Crystal record: Ga2SnSiSe2 (R3m)

This crystal was modelled from GaGeSe (R-3m; itself a constructed crystal) by replacing 50% of the Ge by Sn in an ordered pattern, then replacing Ge by Si.

rVV10: plane-wave DFT, gave the structure
r2SCAN+rVV10: meta-GGA DFT, relaxed for itself
LC-ωPBE: hybrid DFT, at the rVV10 geometry

Computing times, on virtual CPUs of a shared AMD EPYC server
Method | k-points | One run
rVV10 | 12×12×4 | 2.3 min on 1 CPU
r2SCAN+rVV10 | 12×12×4 | 1.9 min on 1 CPU
LC-ωPBE | 7×7×2 | 4.4 min on 2 CPUs
One run is the wall time to compute the 6-atom cell from scratch, at fixed geometry with those k-points, plus any analysis of its bands, orbitals and charges, which differs between methods.

LC-ωPBE is a long-range-corrected hybrid that was made for molecules, and leaves out a solid's screening. LC-ωPBE typically makes a semiconductor's gap 4.5 eV too wide. The geometry comes from the rVV10 functional, which tends to make lattice constants too large, by up to about 3%.

The crystal is trigonal (R3m). Its primitive cell in extended XYZ format, in Å:
6
Lattice="2.0297 3.5155 0 4.0594 0 0 -2.0297 -1.1718 -11.3328" pbc="T T T"
Ga 4.059 2.344 -2.586
Ga 0 0 -8.665
Sn 4.059 2.344 -5.259
Si 0 0 -6.246
Se 2.03 1.172 -9.737
Se 2.03 1.172 -1.505

At 0 K, rVV10 finds no imaginary vibration at the zone centre.

Property | Method and value
Band gap (eV) | rVV10 gives 0.00, r2SCAN+rVV10 gives 0.00, LC-ωPBE gives 4.16
Formation energy (eV/atom) | rVV10 gives −0.271, r2SCAN+rVV10 gives −0.341
Volume per atom (Å³) | rVV10 gives 26.95, r2SCAN+rVV10 gives 25.70
Bulk modulus (GPa) | rVV10 gives 35, r2SCAN+rVV10 gives 36
Shear modulus (GPa) | rVV10 gives 18, r2SCAN+rVV10 gives 21
Highest TO phonon at Γ (cm⁻¹) | rVV10 gives 367, r2SCAN+rVV10 gives 403

It has no band gap in rVV10.